Relaxed structures: amorphous SiO2/HfO2 with an oxide layer of 50% Be and 50% Yb

Each slab has the added oxide between SiO2 below and HfO2 above. Learned potentials melted, quenched and relaxed it. DFT then relaxed only its middle, for up to 12 steps.

A slab (Be4Hf24O106Si24Yb4), relaxed in r2SCAN:
162
Lattice="10.5 0 0 0 10.5 0 0 0 28" pbc="T T F"
O 6.786 10.088 5.063
O 1.712 0.873 5.192
O 9.535 0.22 5.269
O 4.285 0.281 5.256
O 4.627 8.132 5.323
O 7.779 2.079 5.623
O 3.583 2.873 5.615
O 4.343 5.45 5.57
O 2.183 6.984 5.638
Si 5.308 9.598 5.674
Si 8.001 0.454 5.801
Si 3.167 1.306 5.824
O 9.868 6.897 5.948
Si 0.483 0.132 6.003
Si 3.774 6.914 6.034
O 8.024 4.979 6.214
O 0.832 9.074 6.277
Si 4.42 4.039 6.398
Si 0.841 7.464 6.426
Si 7.532 3.424 6.546
O 5.934 3.531 6.605
Si 8.569 6.41 6.837
O 7.524 7.674 7.079
O 5.565 9.463 7.271
O 7.997 10.326 7.33
O 0.487 0.898 7.45
O 3.092 1.121 7.429
O 3.866 6.94 7.679
Si 7.041 9.083 7.833
O 8.294 2.97 7.898
O 3.903 4.361 7.912
O 1.005 6.893 7.95
O 9.058 6.115 8.347
Si 1.804 0.98 8.395
Si 3.947 5.738 8.785
O 0.713 4.615 8.887
Si 0.055 6.072 8.936
O 2.143 10.19 9.283
O 1.528 2.24 9.384
Si 8.448 2.366 9.389
O 6.726 8.702 9.411
O 9.134 0.866 9.51
O 5.374 6.318 9.455
Be 3.543 10.054 9.836
Si 0.647 3.432 9.978
O 7.045 2.338 10.139
Si 5.512 7.82 10.073
O 4.446 0.739 10.246
O 9.568 3.224 10.221
O 3.096 5.497 10.164
O 4.072 8.571 10.22
O 0.079 6.678 10.421
O 9.516 9.083 10.755
Si 9.395 0.187 10.949
Be 6.737 1.299 11.172
O 1.35 3.938 11.368
Si 10.397 7.914 11.43
O 3.858 3.145 11.512
Si 2.901 4.442 11.469
Si 4.264 1.527 11.632
O 5.656 7.554 11.733
O 8.053 0.584 11.834
O 0.182 0.708 11.781
O 1.356 8.415 11.957
Yb 3.245 7.582 12.142
O 5.753 1.498 12.353
O 7.62 5.851 12.365
O 3.126 0.697 12.481
O 3.116 5.5 12.687
O 9.741 7.404 12.817
Be 7.978 4.523 12.91
Si 6.612 6.926 12.9
O 9.196 3.63 13.031
Hf 1.334 0.636 13.351
Yb 7.942 1.85 13.553
O 7.217 8.218 13.687
O 6.79 3.776 13.788
O 1.888 2.59 13.9
O 5.554 6.179 13.98
O 2.542 7.701 14.222
Hf 0.472 7.645 14.286
O 10.053 1.464 14.402
Hf 0.145 3.603 14.391
O 0.9 5.467 14.525
O 5.051 9.492 14.471
O 0.373 9.659 14.558
Si 5.844 4.705 14.686
Si 6.664 9.293 14.739
O 7.422 0.218 14.885
O 2.728 0.457 15.149
O 4.369 4.08 15.077
Yb 2.932 5.906 15.117
Be 9.97 0.196 15.332
Hf 3.178 2.439 15.529
Si 4.183 10.348 15.559
O 9.039 3.495 15.689
O 4.968 1.268 15.861
O 6.69 5.131 16.038
O 9.965 7.28 15.96
O 1.388 3.225 16.23
O 6.811 8.675 16.264
O 9.371 0.191 16.785
O 4.465 6.554 16.765
O 4.041 9.487 16.907
Yb 7.133 0.753 17.154
Hf 8.203 4.211 17.199
O 1.822 6.215 17.226
Hf 6.412 6.951 17.153
O 3.355 2.602 17.628
O 6.844 2.824 17.714
Hf 10.352 6.665 17.7
O 8.188 6.172 17.823
O 10.1 4.386 18.099
Hf 1.239 3.157 18.185
Hf 3.461 6.156 18.461
O 10.315 8.407 18.575
Hf 9.941 10.361 18.649
O 5.372 0.747 18.677
Hf 4.992 2.844 18.707
O 5.109 4.798 18.685
O 0.9 1.248 18.778
O 5.976 7.986 18.8
Hf 4.591 9.373 18.753
O 8.141 0.726 19.022
O 2.373 4.518 19.128
O 3.026 8.049 19.092
O 3.873 2.789 20.667
O 9.123 2.785 20.663
O 3.873 6.288 20.665
O 9.122 6.284 20.664
O 3.873 9.786 20.666
O 9.122 9.783 20.664
O 1.344 2.785 20.862
O 6.595 2.784 20.861
O 1.345 6.287 20.86
O 6.593 6.284 20.859
O 1.345 9.787 20.861
O 6.593 9.785 20.859
Hf 2.457 1.036 21.15
Hf 7.707 1.035 21.146
Hf 2.457 4.538 21.15
Hf 7.708 4.535 21.146
Hf 2.458 8.037 21.149
Hf 7.707 8.035 21.146
Hf 10.37 2.784 22.25
Hf 5.121 6.284 22.25
Hf 10.37 6.284 22.249
Hf 5.122 2.785 22.251
Hf 5.121 9.784 22.25
Hf 10.371 9.784 22.25
O 3.823 1.038 22.624
O 9.073 1.037 22.621
O 3.823 4.541 22.625
O 9.073 4.536 22.622
O 3.824 8.038 22.625
O 9.073 8.035 22.621
O 1.015 1.034 22.674
O 6.266 1.034 22.672
O 1.014 4.535 22.672
O 6.266 4.534 22.671
O 1.015 8.035 22.673
O 6.266 8.034 22.669

A slab (Be4Hf24O106Si24Yb4), relaxed in r2SCAN:
162
Lattice="10.5 0 0 0 10.5 0 0 0 28" pbc="T T F"
O 10.209 9.089 5.14
O 7.659 10.104 5.131
O 9.969 1.146 5.228
O 5.818 1.536 5.245
O 5.078 9.391 5.205
O 4.571 6.675 5.321
O 2.568 8.235 5.341
O 1.618 2.688 5.491
Si 6.171 0 5.706
O 4.926 4.071 5.692
O 2.42 5.132 5.732
Si 9.177 10.267 5.661
Si 4.148 8.184 5.795
O 7.561 3.459 5.88
Si 1.2 8.951 5.855
O 1.77 10.483 5.866
Si 0.911 1.338 5.997
Si 6.017 2.934 6.084
Si 4.015 5.354 6.109
Si 1.333 4.062 6.325
O 10.188 4.301 6.332
Si 8.727 3.839 6.969
O 0.701 8.116 7.159
O 6.209 0.022 7.336
O 9.097 10.41 7.301
O 4.386 8.223 7.417
O 0.667 1.459 7.596
O 5.759 2.565 7.655
O 4.184 5.686 7.718
O 1.819 3.884 7.847
O 8.077 5.046 7.83
O 8.884 2.545 7.942
Si 9.695 1.157 8.187
Si 5.887 1.155 8.446
Si 4.749 7.035 8.478
O 6.361 6.863 8.688
Si 0.97 7.788 8.693
O 1.548 6.356 8.946
Si 7.702 6.037 9.037
O 4.486 0.854 9.192
Si 1.521 4.671 9.277
O 7.157 1.168 9.471
O 8.989 6.799 9.617
O 0.963 9.03 9.6
O 9.903 0.648 9.699
O 4.112 7.469 9.867
O 0.136 4.474 10.007
O 1.969 0.872 10.142
O 2.772 4.312 10.258
O 7.251 5.031 10.307
Si 0.672 10.46 10.424
Si 3.552 0.765 10.509
Si 7.206 1.276 11.116
O 3.714 9.813 11.203
Si 3.799 8.173 11.316
O 3.824 2.108 11.398
O 6.486 2.726 11.354
Yb 9.372 5.471 11.404
Si 6.439 4.285 11.518
O 6.337 0.066 11.642
Si 3.467 3.676 11.569
O 2.329 7.607 11.661
O 4.843 4.62 11.805
O 8.605 1.458 11.941
O 0.452 9.977 11.92
O 4.965 7.83 12.38
O 9.806 7.147 12.64
O 7.23 4.941 12.77
O 2.614 3.813 12.933
O 10.447 4.287 12.902
Hf 0.95 8.324 12.88
Yb 6.338 9.496 13.398
Si 8.736 1.422 13.606
Si 1.348 4.481 13.694
Yb 5.521 6.25 13.778
O 1.728 6.03 13.942
O 7.15 7.589 14.039
O 7.83 0.215 14.124
O 8.392 2.96 14.137
O 10.224 1.213 14.192
O 2.53 8.779 14.158
Be 9.67 3.945 14.331
Be 7.527 4.327 14.33
Hf 8.972 7.153 14.702
O 8.857 5.209 14.837
O 0.244 8.151 14.809
O 5.271 10.426 15.004
O 0.82 3.829 15.132
O 2.224 0.928 15.228
O 6.228 4.651 15.217
O 4.16 7.058 15.176
Hf 3.346 9.996 15.524
Hf 1.944 7.21 15.561
Hf 0.414 1.235 16.034
Si 5.878 0.513 16.472
O 6.439 2.014 16.481
Be 4.333 6.43 16.487
O 8.684 7.777 16.578
O 0.423 6.225 16.675
O 2.404 8.776 16.832
O 9.472 2.323 16.886
O 2.929 5.697 16.885
O 6.907 9.917 17.028
Hf 6.472 3.874 17.142
O 4.394 0.553 17.216
Hf 1.223 4.358 17.234
O 1.673 2.419 17.257
O 10.441 10.175 17.29
O 7.525 5.607 17.518
O 5.155 6.693 17.74
Hf 9.344 6.353 18.024
Be 6.663 6.779 18.034
Hf 8.52 9.343 18.034
O 4.764 3.951 18.088
O 10.132 4.438 18.407
Yb 3.388 2.068 18.452
Hf 1.321 9.134 18.527
O 10.112 8.05 18.735
Hf 9.221 2.453 18.8
Hf 3.722 5.735 18.834
O 7.58 3.474 18.881
O 7.566 7.652 18.937
O 8.409 0.599 19.036
O 2.382 4.18 19.006
O 2.167 0.383 19.065
O 2.438 7.375 19.07
O 0.706 2.251 20.658
O 5.957 2.253 20.662
O 0.711 5.754 20.661
O 5.96 5.752 20.661
O 0.709 9.256 20.661
O 5.959 9.255 20.663
O 3.234 2.253 20.86
O 8.485 2.252 20.858
O 3.238 5.751 20.859
O 8.487 5.752 20.856
O 3.237 9.253 20.859
O 8.486 9.253 20.865
Hf 2.124 0.501 21.144
Hf 7.374 0.502 21.147
Hf 2.124 4.002 21.145
Hf 7.373 4.002 21.145
Hf 2.126 7.502 21.145
Hf 7.375 7.502 21.146
Hf 4.709 2.252 22.249
Hf 9.961 2.251 22.245
Hf 4.712 5.751 22.248
Hf 9.96 5.751 22.246
Hf 4.711 9.252 22.247
Hf 9.963 9.251 22.249
O 0.759 0.503 22.618
O 6.007 0.504 22.62
O 0.756 4.002 22.616
O 6.007 4.001 22.618
O 0.758 7.503 22.617
O 6.008 7.5 22.619
O 3.566 0.503 22.671
O 8.818 0.504 22.673
O 3.565 4.003 22.674
O 8.815 4.002 22.669
O 3.567 7.503 22.67
O 8.817 7.499 22.672

A slab (Be4Hf24O106Si24Yb4), relaxed in r2SCAN:
162
Lattice="10.5 0 0 0 10.5 0 0 0 29" pbc="T T F"
O 7.376 3.233 5.444
O 6.539 0.26 5.852
Si 7.037 1.801 6.229
O 9.09 5.178 6.344
O 6.461 5.6 6.398
Si 7.638 4.477 6.485
O 8.537 1.467 6.757
O 10.352 9.984 6.814
O 4.227 7.091 6.858
O 6.605 8.215 6.917
O 0.634 2.072 7.037
O 5.668 2.308 6.969
O 10.481 7.232 7.072
Si 6.073 9.755 7.069
Si 5.798 6.813 7.227
O 4.453 9.65 7.206
Si 9.944 0.983 7.344
O 2.06 8.692 7.339
O 3.15 3.108 7.434
O 0.946 4.693 7.446
Si 10.15 5.696 7.47
Si 0.469 8.68 7.589
Si 3.575 8.362 7.676
Si 1.544 3.213 7.775
O 7.687 3.846 7.983
Si 4.573 2.698 8.095
O 6.627 10.364 8.484
O 5.784 6.479 8.834
O 9.738 0.863 8.944
O 5.279 3.87 9.009
O 9.519 5.755 8.963
O 4.537 1.378 9.051
O 0.088 8.867 9.171
O 3.736 7.984 9.265
O 1.504 2.949 9.363
Si 6.876 3.673 9.367
Si 5.978 0.838 9.616
O 7.008 2.11 9.789
Si 4.708 6.882 10.007
Si 10.006 10.138 9.969
O 7.492 4.694 10.413
Si 9.064 5.112 10.386
O 3.674 5.708 10.37
O 9.889 3.718 10.706
O 8.641 9.788 10.74
Si 0.992 3.444 10.791
O 0.655 0.027 10.997
O 5.715 0.35 11.122
O 1.602 4.773 11.434
O 5.38 7.188 11.475
O 9.193 6.043 11.671
Si 2.996 5.532 11.828
O 1.22 2.328 11.949
Si 1.369 0.695 12.258
Si 8.212 9.739 12.302
O 6.876 8.893 12.448
O 2.763 0.054 12.549
Si 6.105 1.044 12.554
O 5.801 2.642 12.621
O 7.741 0.787 12.735
O 3.932 4.516 12.671
O 2.619 6.813 12.708
Si 6.177 7.525 12.887
Si 8.666 5.616 13.194
O 9.336 9.142 13.244
O 7.31 6.485 13.366
O 0.354 0.712 13.545
O 8.293 4.051 13.516
Yb 9.964 2.727 13.594
Si 4.927 3.647 13.582
O 5.242 0.378 13.732
Yb 3.655 9.423 14.021
O 9.968 5.827 14.08
Be 10.102 10.041 14.119
O 5.302 7.824 14.249
Yb 1.34 6.564 14.39
O 3.937 2.686 14.52
O 5.793 4.462 14.637
O 1.666 8.772 14.747
O 0.958 3.337 14.896
Be 4.733 1.253 14.997
O 9.096 2.18 15.446
O 3.559 0.338 15.638
Yb 7.32 3.437 15.642
O 2.7 5.609 15.703
O 9.937 9.885 15.698
Hf 2.711 3.626 15.846
O 6.038 1.659 15.871
Si 0.688 8.867 16.038
O 0.147 7.373 16.124
O 7.133 9.416 16.203
Hf 6.39 7.568 16.353
Be 8.523 9.998 16.358
O 7.968 6.55 16.552
Hf 10.46 2.889 16.799
O 1.866 2.06 17.085
O 8.802 4.202 17.145
O 0.893 4.568 17.18
O 4.083 4.118 17.302
O 1.455 9.467 17.348
O 4.652 7.076 17.359
O 4.771 9.757 17.545
Hf 3.031 0.474 17.583
Hf 6.249 0.711 17.605
Hf 9.889 6.04 17.572
O 8.421 0.121 17.817
Hf 3.054 5.938 17.888
O 6.809 2.575 18.219
O 1.256 6.715 18.255
O 4.462 1.642 18.408
O 6.696 7.831 18.543
O 9.733 2.237 18.635
Be 9.536 0.768 18.735
O 9.695 7.816 18.671
Hf 4.888 3.538 19.051
Hf 8.289 3.707 19.107
Hf 4.826 8.526 19.08
Hf 1.306 8.474 19.188
Hf 8.201 8.957 19.161
O 9.635 5.145 19.445
O 3.145 7.521 19.358
O 3.342 4.816 19.543
O 2.868 10.029 19.453
O 6.507 4.706 19.554
O 10.076 10.147 19.604
O 6.462 10.17 19.564
O 1.268 3.627 21.197
O 4.762 3.628 21.196
O 8.265 3.632 21.191
O 1.262 8.878 21.194
O 4.771 8.879 21.192
O 8.261 8.88 21.194
O 1.264 0.903 21.394
O 4.767 0.903 21.387
O 8.265 0.908 21.378
O 1.267 6.153 21.389
O 4.765 6.155 21.385
O 8.264 6.156 21.387
Hf 3.015 5.038 21.681
Hf 6.514 5.04 21.677
Hf 10.014 5.042 21.677
Hf 3.014 10.291 21.677
Hf 6.517 10.288 21.676
Hf 10.012 10.29 21.678
Hf 1.265 2.376 22.781
Hf 4.767 2.373 22.779
Hf 8.265 2.374 22.773
Hf 1.265 7.624 22.777
Hf 4.766 7.624 22.776
Hf 8.264 7.625 22.778
O 6.513 3.665 23.147
O 10.013 3.668 23.148
O 3.015 8.917 23.146
O 10.01 8.918 23.149
O 3.016 1.225 23.204
O 6.519 1.223 23.201
O 10.01 1.226 23.204
O 3.014 3.666 23.155
O 3.017 6.477 23.205
O 6.513 6.474 23.204
O 10.014 6.476 23.203
O 6.514 8.917 23.152

A slab (Be4Hf24O106Si24Yb4), relaxed in r2SCAN:
162
Lattice="10.5 0 0 0 10.5 0 0 0 29" pbc="T T F"
O 6.931 1.698 5.484
O 6.355 4.455 5.714
O 7.755 9.486 5.708
O 8.863 3.273 5.833
O 6.727 7.056 5.983
Si 7.271 3.165 6.128
O 9.401 7.14 6.071
Si 6.895 0.259 6.286
O 0.881 2.665 6.321
O 5.298 10.439 6.288
O 4.234 6.1 6.398
Si 8.002 7.991 6.37
Si 5.842 5.8 6.529
O 1.516 6.285 6.537
O 3.029 1.208 6.906
O 3.01 3.944 6.928
Si 10.006 3.238 6.97
Si 2.876 5.554 7.122
Si 10.464 6.344 7.077
Si 2.219 2.569 7.24
O 10.113 4.796 7.416
Si 4.367 0.51 7.492
O 7.133 3.147 7.741
O 7.339 0.576 7.845
O 8.03 8.326 7.955
O 6.109 5.636 8.116
O 9.803 2.257 8.289
O 5.075 1.674 8.394
O 10.271 7.116 8.501
O 4.183 9.731 8.454
Si 6.678 1.872 8.611
O 2.779 5.827 8.722
O 1.797 2.549 8.82
Si 8.895 7.682 9.16
Si 0.348 2.353 9.489
Si 6.367 6.167 9.598
O 5.367 7.458 9.584
Si 4.327 8.714 9.746
O 7.949 6.526 9.814
O 7.213 2.262 10.063
O 2.864 7.992 10.12
Si 2.577 6.358 10.248
O 0.26 0.973 10.29
O 9.141 8.791 10.347
O 10.471 3.581 10.466
O 6.299 4.871 10.663
O 1.037 6.135 10.717
O 4.62 9.486 11.115
Si 6.86 3.366 11.202
O 3.564 5.762 11.405
Si 0.63 0.882 11.861
O 8.282 3.865 11.944
Si 9.919 3.588 11.985
Si 9.429 8.842 11.961
O 2.212 0.949 12.085
O 6.541 7.801 12.131
O 0.324 9.773 12.128
O 5.91 2.622 12.183
Si 0.497 6.385 12.248
O 9.544 7.215 12.295
Be 5.48 8.821 12.296
Yb 2.575 9.115 12.491
O 10.323 2.12 12.589
O 3.31 3.434 12.597
Be 3.222 1.954 12.735
Yb 7.279 6.083 12.73
O 0.018 4.884 12.773
Si 3.8 4.939 12.858
O 1.538 7.375 12.889
O 8.554 9.56 13.09
O 5.36 5.162 13.396
O 4.591 9.112 13.528
Be 5.536 2.134 13.554
O 4.256 1.24 13.697
O 2.896 5.523 14.081
O 2.415 9.971 14.415
Si 3.973 10.293 14.482
O 7.893 5.664 14.717
Si 8.644 10.037 14.693
O 8.685 1.131 14.779
O 6.296 2.563 14.769
Be 7.748 2.242 15.145
O 7.192 9.541 15.242
Yb 6.046 4.554 15.495
O 0.406 6.523 15.518
O 9.848 9.282 15.494
O 0.557 3.958 15.806
Hf 2.072 5.306 15.826
O 4.691 10.302 15.906
Hf 9.381 5.27 16.001
O 8.11 3.445 16.112
O 3.895 4.223 16.349
Si 6.149 9.813 16.427
Hf 0.25 8.253 16.935
O 5.966 8.412 17.229
O 2.227 6.672 17.346
O 6.562 0.552 17.402
O 9.296 6.731 17.417
Yb 0.508 2.608 17.497
O 6.579 5.247 17.493
O 2.43 1.584 17.593
O 9.186 1.554 17.805
O 1.667 9.337 17.947
Hf 3.683 3.128 18.012
O 9.56 4.272 18.045
Hf 7.831 3.04 18.09
O 1.863 4.154 18.242
O 5.756 2.89 18.304
O 9.629 9.085 18.364
Hf 2.387 0.206 19.078
Hf 2.409 5.898 19.143
Hf 5.79 8.335 19.138
Hf 5.782 0.868 19.243
Hf 9.112 5.871 19.211
O 4.398 9.808 19.159
Hf 9.084 0.165 19.253
Hf 5.917 5.106 19.328
O 3.993 4.532 19.401
O 0.559 1.157 19.613
O 7.154 9.708 19.558
O 3.935 1.727 19.718
O 7.705 4.311 19.708
O 0.512 6.552 19.706
O 7.289 6.869 19.698
O 4.261 6.971 19.671
O 7.588 1.698 19.771
O 2.278 0.407 21.372
O 5.781 0.407 21.371
O 9.276 0.401 21.369
O 2.273 5.656 21.369
O 5.779 5.658 21.366
O 9.282 5.651 21.367
O 2.279 2.932 21.56
O 5.778 2.933 21.558
O 9.278 2.927 21.563
O 2.279 8.182 21.561
O 5.778 8.184 21.558
O 9.28 8.178 21.56
Hf 4.027 7.068 21.85
Hf 7.527 7.065 21.848
Hf 0.529 1.813 21.852
Hf 4.028 1.816 21.852
Hf 7.527 1.814 21.853
Hf 0.528 7.062 21.853
Hf 5.779 4.401 22.948
Hf 2.278 4.4 22.951
Hf 9.279 4.399 22.952
Hf 2.279 9.649 22.953
Hf 5.779 9.65 22.952
Hf 9.278 9.647 22.952
O 0.526 0.439 23.323
O 4.029 0.441 23.323
O 7.529 0.441 23.327
O 0.526 5.689 23.328
O 4.027 5.691 23.319
O 7.528 5.692 23.319
O 0.53 3.248 23.378
O 4.029 3.251 23.378
O 7.525 3.251 23.378
O 0.529 8.498 23.38
O 4.03 8.499 23.379
O 7.527 8.499 23.375

A slab (Be4Hf24O106Si24Yb4), relaxed in r2SCAN:
162
Lattice="10.5 0 0 0 10.5 0 0 0 28" pbc="T T F"
O 0.493 5.216 5.043
O 2.573 7.153 5.23
O 10.473 7.84 5.485
O 10.097 2.412 5.646
Si 1.056 6.641 5.668
O 5.292 7.533 5.75
O 3.752 9.564 5.782
O 7.954 8.522 5.896
Si 0.107 3.94 6.035
O 7.368 5.939 6.11
Si 3.743 7.962 6.082
O 5.491 1.182 6.249
Si 6.806 7.455 6.366
Si 9.496 8.738 6.438
O 10.063 10.273 6.373
O 2.925 1.389 6.521
Si 4.159 0.345 6.675
O 1.523 3.655 6.739
O 8.011 1.134 6.782
Si 9.605 1.288 6.754
O 6.892 3.44 6.903
O 9.396 4.462 6.972
Si 7.82 4.749 7.136
Si 6.64 1.864 7.18
O 1.114 6.364 7.26
Si 2.595 2.684 7.412
O 3.295 7.754 7.647
O 3.906 3.559 7.731
O 6.683 7.696 7.978
O 9.544 8.254 7.999
O 10.08 1.79 8.248
O 5.128 5.672 8.199
O 4.412 10.347 8.211
Si 2.109 6.927 8.392
O 6.284 1.548 8.745
O 7.615 5.301 8.654
O 2.072 2.208 8.848
Si 4.027 4.717 8.852
Si 6.416 6.373 8.862
O 2.686 5.627 9.207
Si 5.418 0.326 9.395
O 1.244 7.827 9.419
Si 0.566 2.193 9.483
Si 10.099 7.808 9.469
O 9.823 6.224 9.802
O 6.173 9.445 9.776
O 10.489 3.683 9.935
O 3.953 7.708 10.173
O 4.526 4.203 10.273
O 6.361 6.926 10.391
Si 9.539 4.836 10.503
Si 5.406 8.267 10.622
O 4.688 0.819 10.725
O 9.529 8.713 10.661
O 0.601 1.223 10.75
Be 3.169 6.695 10.87
O 2.598 10.133 11.643
O 8.615 4.644 11.714
Si 4.207 4.462 11.863
O 3.118 5.755 11.998
O 5.067 8.998 12.023
Si 4.188 10.395 11.999
Si 1.294 0.511 12.064
Si 9.623 8.764 12.318
O 3.496 3.21 12.497
O 5.44 5.073 12.683
O 0.155 9.997 12.69
O 10.135 7.395 12.926
O 8.203 9.239 12.983
O 1.601 1.435 13.327
O 4.414 0.634 13.358
Yb 7.379 4.892 13.627
Hf 3.587 2.197 14.28
Yb 3.658 5.886 14.299
Si 7.838 9.656 14.525
O 6.731 3.172 14.582
O 4.124 7.827 14.654
O 8.233 0.683 14.91
O 6.276 9.369 14.878
Yb 0.018 6.973 15.008
Yb 0.809 0.198 15.107
O 4.046 3.996 15.134
O 8.87 5.491 15.151
O 1.744 5.677 15.285
O 6.207 5.534 15.366
O 1.376 8.698 15.366
Be 5.556 4.081 15.505
O 8.702 8.747 15.593
Si 4.946 8.756 15.622
O 2.447 1.371 15.678
O 4.983 1.577 15.733
Hf 7.008 1.862 16.094
Be 3.724 0.92 16.479
O 3.944 9.78 16.451
Hf 7.738 5.047 16.743
O 8.525 3.143 16.812
O 5.629 7.9 16.885
O 6.053 3.634 17.032
O 0.88 3.357 17.231
O 0.496 6.987 17.186
O 0.916 10.338 17.196
O 6.581 0.124 17.324
Hf 1.794 5.184 17.309
Hf 2.027 8.586 17.39
Hf 7.507 8.793 17.378
O 3.18 6.711 17.583
O 8.045 6.885 17.562
O 3.592 1.405 18.066
Be 2.168 2.444 18.146
O 3.087 3.867 18.234
Hf 9.844 3.174 18.506
O 8.973 1.396 18.591
O 8.906 4.961 18.593
O 9.005 8.918 18.645
Hf 4.987 0.044 18.678
Hf 4.951 3.478 18.698
Hf 4.79 7.234 18.691
Hf 10.294 0.006 18.795
Hf 9.787 6.844 18.779
O 3.636 8.924 18.797
O 5.691 5.356 19.076
O 1.041 1.805 19.191
O 0.874 5.418 19.153
O 0.966 8.662 19.181
O 6.21 8.748 19.176
O 5.942 1.801 19.254
O 4.935 0.029 20.821
O 10.186 0.026 20.817
O 4.936 3.533 20.823
O 10.187 3.527 20.813
O 4.935 7.029 20.824
O 10.184 7.027 20.814
O 2.215 0.026 21.021
O 7.465 0.025 21.007
O 2.217 3.524 21.017
O 7.466 3.526 21.009
O 2.216 7.027 21.019
O 7.462 7.023 21.015
Hf 1.103 1.775 21.302
Hf 6.35 1.775 21.299
Hf 1.103 5.275 21.299
Hf 6.348 5.273 21.306
Hf 1.102 8.775 21.302
Hf 6.35 8.775 21.301
Hf 3.689 0.025 22.409
Hf 8.936 0.023 22.399
Hf 3.688 3.525 22.41
Hf 8.938 3.523 22.398
Hf 3.688 7.026 22.411
Hf 8.939 7.022 22.4
O 2.543 1.776 22.834
O 4.986 1.779 22.775
O 7.792 1.773 22.822
O 10.234 1.778 22.773
O 2.542 5.276 22.83
O 4.985 5.276 22.785
O 7.793 5.271 22.828
O 10.234 5.273 22.77
O 2.544 8.776 22.834
O 4.987 8.778 22.779
O 7.794 8.776 22.823
O 10.235 8.772 22.773

A slab (Be4Hf24O106Si24Yb4), relaxed in r2SCAN:
162
Lattice="10.5 0 0 0 10.5 0 0 0 28" pbc="T T F"
O 1.396 0.926 5.07
O 4.021 1.155 5.111
O 2.792 8.955 5.117
O 6.609 2.054 5.265
O 0.823 3.657 5.375
Si 2.76 0.124 5.53
O 9.337 1.757 5.517
O 4.731 3.863 5.64
O 4.261 6.503 5.567
Si 0.438 2.083 5.76
Si 5.057 2.26 5.798
Si 2.963 7.455 5.947
O 1.676 6.366 5.964
O 9.622 5.495 6.176
Si 7.914 2.068 6.27
Si 0.707 5.04 6.314
Si 5.08 5.308 6.365
O 6.716 5.609 6.378
Si 8.201 5.135 6.947
O 8.079 3.522 6.974
O 2.84 0.066 7.149
O 0.707 1.94 7.342
O 5.08 1.998 7.411
O 3.342 8.028 7.424
O 7.493 1.018 7.461
O 5.368 9.921 7.724
O 1.086 4.467 7.826
O 4.499 5.243 7.894
Si 3.788 9.513 7.918
Si 6.01 0.874 8.14
O 8.447 5.785 8.404
Si 0.792 3.009 8.545
O 0.292 9.248 9.152
O 6.229 6.789 9.297
O 9.967 2.896 9.426
Si 4.994 5.738 9.371
O 8.369 8.336 9.412
O 3.209 9.592 9.422
Si 7.843 6.812 9.521
O 8.794 0.515 9.633
O 5.871 0.992 9.723
O 1.979 2.753 9.696
Si 9.374 9.513 9.934
Si 1.676 9.428 10.036
O 5.529 4.403 10.156
O 3.824 6.448 10.205
Si 9.026 1.965 10.343
O 7.751 2.979 10.414
O 1.476 5.285 10.371
Be 2.353 1.456 10.566
O 1.412 0.322 10.76
Be 2.036 3.947 10.767
O 1.744 8.002 10.798
Si 2.337 6.513 10.892
O 8.208 6.24 11.02
Si 5.219 0.951 11.196
Si 6.498 3.607 11.159
O 3.674 1.392 11.331
O 9.514 9.483 11.56
O 9.522 1.646 11.847
O 5.773 2.372 11.907
O 5.616 10.252 12.126
O 2.619 3.755 12.18
O 6.796 4.585 12.458
Si 7.483 6.135 12.465
O 2.483 6.33 12.514
Si 9.599 0.206 12.673
O 6.403 7.224 12.766
Be 2.31 4.913 13.119
O 2.865 9.326 13.119
Yb 3.952 2.549 13.343
O 0.527 0.129 13.429
Yb 5.08 8.694 13.427
O 8.407 0.119 13.726
O 0.158 6.958 13.74
O 8.357 5.798 13.842
Si 2.013 10.443 14.023
Hf 1.974 7.683 14.066
O 2.767 1.291 14.328
O 3.906 7.106 14.472
O 5.741 2.434 14.621
O 2.255 4.725 14.639
Yb 6.956 4.147 14.78
Si 9.603 6.403 14.799
Yb 7.122 0.842 15.138
O 8.494 2.764 15.18
O 1.871 9.458 15.32
O 5.721 9.519 15.254
O 8.991 7.577 15.708
Be 1.101 4.496 15.777
O 10.119 5.155 15.751
O 5.077 4.685 16.013
Hf 3.517 5.928 16.021
O 1.758 7.124 15.985
O 0.676 3.096 16.749
O 7.5 4.641 16.918
Hf 9.077 3.23 16.997
O 7.475 10.032 17.043
O 2.04 4.914 17.11
O 7.106 2.128 17.178
O 4.073 7.508 17.199
Hf 5.527 8.889 17.17
O 3.805 10.119 17.245
Hf 2.207 8.674 17.276
O 0.197 9.441 17.342
Hf 8.852 8.5 17.419
O 3.569 2.799 17.564
Hf 5.55 3.376 17.559
Si 1.979 3.281 17.832
O 6.948 7.484 17.772
O 9.258 1.644 18.292
O 9.341 6.897 18.517
O 1.743 1.736 18.562
Hf 7.554 5.749 18.633
Hf 7.277 0.713 18.712
Hf 0.586 5.802 18.694
O 1.674 7.306 18.66
Hf 0.236 0.357 18.752
Hf 3.65 0.873 18.752
O 5.469 1.783 18.936
O 9.157 4.414 18.951
O 5.723 9.756 19.046
O 5.862 4.579 19.053
O 2.109 9.854 19.143
O 1.756 4.148 19.233
O 8.948 9.754 19.202
O 0.331 0.394 20.785
O 3.84 0.394 20.787
O 7.33 0.394 20.787
O 0.335 5.645 20.784
O 3.839 5.643 20.786
O 7.333 5.644 20.786
O 0.335 3.114 20.974
O 3.837 3.113 20.976
O 7.339 3.114 20.978
O 0.331 8.365 20.988
O 3.834 8.364 20.985
O 7.329 8.363 20.986
Hf 2.087 4.228 21.262
Hf 5.587 4.23 21.262
Hf 9.086 4.228 21.264
Hf 2.082 9.476 21.269
Hf 5.582 9.481 21.274
Hf 9.079 9.477 21.271
Hf 0.333 1.641 22.368
Hf 3.835 1.642 22.369
Hf 7.335 1.642 22.371
Hf 0.331 6.888 22.374
Hf 3.833 6.888 22.374
Hf 7.329 6.888 22.375
O 2.083 0.342 22.741
O 9.08 0.342 22.744
O 2.082 5.589 22.74
O 5.584 5.591 22.744
O 9.083 5.591 22.742
O 5.583 0.346 22.75
O 2.084 2.784 22.787
O 5.585 2.788 22.789
O 9.087 2.786 22.793
O 2.083 8.031 22.797
O 5.58 8.035 22.803
O 9.079 8.032 22.798
